Relaxed structures: Pm-3m PrCd(110) on P212121 Ag2SiO3(001)

3 cells of PrCd(110) on 2 of Ag2SiO3(001), with [1-11] along [010]; the film is strained by +5.0% and −3.5% in the plane and −0.2% along its normal. The learned potential PET-MAD placed the film on the substrate, for up to three pairs of terminations. DFT then relaxed up to 6 Å on each side of the interface, with the rest of the substrate held and the rest of the film rigid, and the same atoms of each slab alone.

The interface (40 Ag, 15 Cd, 60 O, 15 Pr and 20 Si atoms), relaxed in r2SCAN+rVV10:
150
Lattice="0 6.9975 0 -9.102 0 0 0 0 50.4" pbc="T T F"
Ag -6.873 3.841 6.634
Ag -2.322 3.841 6.634
O -8.245 5.483 6.619
O -3.694 5.483 6.619
Si -8.826 5.887 8.03
Si -4.275 5.887 8.03
Ag -9.076 2.423 8.09
Ag -4.525 2.423 8.09
O -4.995 0.311 8.242
O -0.444 0.311 8.242
O -5.392 4.683 8.423
O -0.841 4.683 8.423
O -7.236 3.052 9.297
O -2.685 3.052 9.297
O -7.694 5.716 9.278
O -3.143 5.716 9.278
Si -6.605 4.51 9.534
Si -2.054 4.51 9.534
Ag -6.361 0.867 9.914
Ag -1.81 0.867 9.914
O -5.914 4.656 11.001
O -1.363 4.656 11.001
Ag -9.041 2.832 11.097
Ag -4.49 2.832 11.097
Ag -4.591 6.362 11.563
Ag -0.04 6.362 11.563
O -7.722 1.079 11.731
O -3.171 1.079 11.731
Ag -7.273 4.428 12.673
Ag -2.722 4.428 12.673
Si -7.058 0.983 13.212
Si -2.507 0.983 13.212
O -5.926 2.179 13.331
O -1.375 2.179 13.331
O -6.412 6.538 13.481
O -1.861 6.538 13.481
O -8.688 3.958 14.204
O -4.137 3.958 14.204
O -8.202 1.32 14.354
O -3.651 1.32 14.354
Si -4.782 2.515 14.473
Si -0.231 2.515 14.473
Ag -4.997 6.069 15.012
Ag -0.446 6.069 15.012
O -5.479 2.427 15.941
O -0.928 2.427 15.941
Ag -6.925 4.162 16.045
Ag -2.374 4.162 16.045
Ag -6.728 0.663 16.617
Ag -2.177 0.663 16.617
O -8.174 5.926 16.72
O -3.623 5.926 16.72
Ag -8.656 2.57 17.65
Ag -4.105 2.57 17.65
Si -8.871 6.014 18.189
Si -4.32 6.014 18.189
O -5.451 4.819 18.307
O -0.9 4.819 18.307
O -4.965 0.459 18.457
O -0.414 0.459 18.457
O -7.241 3.039 19.18
O -2.69 3.039 19.18
O -7.727 5.678 19.331
O -3.176 5.678 19.331
Si -6.595 4.482 19.449
Si -2.044 4.482 19.449
Ag -6.38 0.929 19.988
Ag -1.829 0.929 19.988
O -5.899 4.57 20.918
O -1.348 4.57 20.918
Ag -9.004 2.836 21.021
Ag -4.453 2.836 21.021
Ag -4.649 6.334 21.593
Ag -0.098 6.334 21.593
O -7.754 1.071 21.696
O -3.203 1.071 21.696
Ag -7.273 4.428 22.626
Ag -2.722 4.428 22.626
Si -7.058 0.983 23.165
Si -2.507 0.983 23.165
O -5.926 2.179 23.284
O -1.375 2.179 23.284
O -6.412 6.538 23.434
O -1.861 6.538 23.434
O -8.688 3.958 24.157
O -4.137 3.958 24.157
O -8.202 1.32 24.307
O -3.651 1.32 24.307
Si -4.782 2.515 24.425
Si -0.231 2.515 24.425
Ag -4.997 6.069 24.965
Ag -0.446 6.069 24.965
O -5.494 2.432 25.884
O -0.927 2.421 25.885
Ag -6.891 4.176 25.941
Ag -2.427 4.051 26.347
Ag -2.299 0.685 26.425
Ag -6.788 0.566 26.545
O -3.656 5.913 26.733
O -8.338 5.687 26.776
Ag -8.568 2.574 27.481
Ag -4.199 2.37 27.789
Si -4.376 6.038 28.181
Si -8.832 5.984 28.287
O -5.358 0.281 28.419
O -5.235 4.641 28.393
O -9.09 0.514 28.617
O -0.97 4.953 28.734
Ag -1.817 1.854 28.871
O -7.066 2.864 28.991
Si -6.487 4.297 29.358
O -7.642 5.474 29.357
O -3.224 6.047 29.371
Si -1.949 5.266 30.02
Ag -3.93 1.18 30.362
Ag -6.634 1.107 30.474
Ag -8.988 2.636 30.686
O -2.555 4.074 30.928
O -6.077 4.436 30.937
O -1.012 6.15 31.056
Pr -7.831 5.688 31.889
Pr -4.437 3.534 32.199
Pr -1.673 0.874 32.474
Cd -4.865 0.197 32.786
Cd -7.63 2.031 32.971
Cd -1.379 4.251 33.038
Cd -6.197 4.681 35.032
Cd -9.001 6.714 35.095
Cd -3.137 2.377 35.186
Pr -3.104 5.844 35.381
Pr -0.009 3.31 35.541
Pr -6.094 1.138 35.552
Pr -1.55 1.084 38.109
Cd -7.618 2.25 38.109
Pr -4.584 3.416 38.109
Cd -1.55 4.583 38.109
Pr -7.618 5.749 38.109
Cd -4.584 6.915 38.109
Pr -6.096 1.075 40.819
Pr -0.028 3.408 40.819
Pr -3.062 5.74 40.819
Cd -3.063 2.248 41.039
Cd -6.097 4.581 41.039
Cd -0.029 6.913 41.039
Cd -7.613 2.244 43.516
Cd -1.545 4.576 43.516
Cd -4.579 6.909 43.516
Pr -1.547 1.076 43.708
Pr -4.581 3.409 43.708
Pr -7.615 5.741 43.708

The strained slab of Pm-3m PrCd(110) alone (15 Cd and 15 Pr atoms), relaxed in r2SCAN+rVV10:
30
Lattice="0 6.9975 0 -9.102 0 0 0 0 25.6" pbc="T T F"
Cd -7.585 2.198 7.403
Cd -1.527 4.551 7.405
Cd -4.559 6.88 7.385
Pr -1.526 1.054 7.513
Pr -4.558 3.382 7.498
Pr -7.588 5.698 7.512
Pr -6.07 1.03 10.062
Cd -3.049 2.243 10.104
Pr -0.005 3.372 10.063
Cd -6.067 4.518 10.106
Pr -3.044 5.725 10.06
Cd -0.004 6.871 10.1
Pr -1.528 1.038 12.797
Cd -7.596 2.204 12.797
Pr -4.562 3.371 12.797
Cd -1.528 4.537 12.797
Pr -7.596 5.703 12.797
Cd -4.562 6.87 12.797
Pr -6.074 1.03 15.507
Pr -0.006 3.362 15.507
Pr -3.04 5.694 15.507
Cd -3.042 2.203 15.727
Cd -6.076 4.535 15.727
Cd -0.007 6.867 15.727
Cd -7.592 2.198 18.204
Cd -1.524 4.531 18.204
Cd -4.558 6.863 18.204
Pr -1.525 1.03 18.396
Pr -4.559 3.363 18.396
Pr -7.593 5.696 18.396
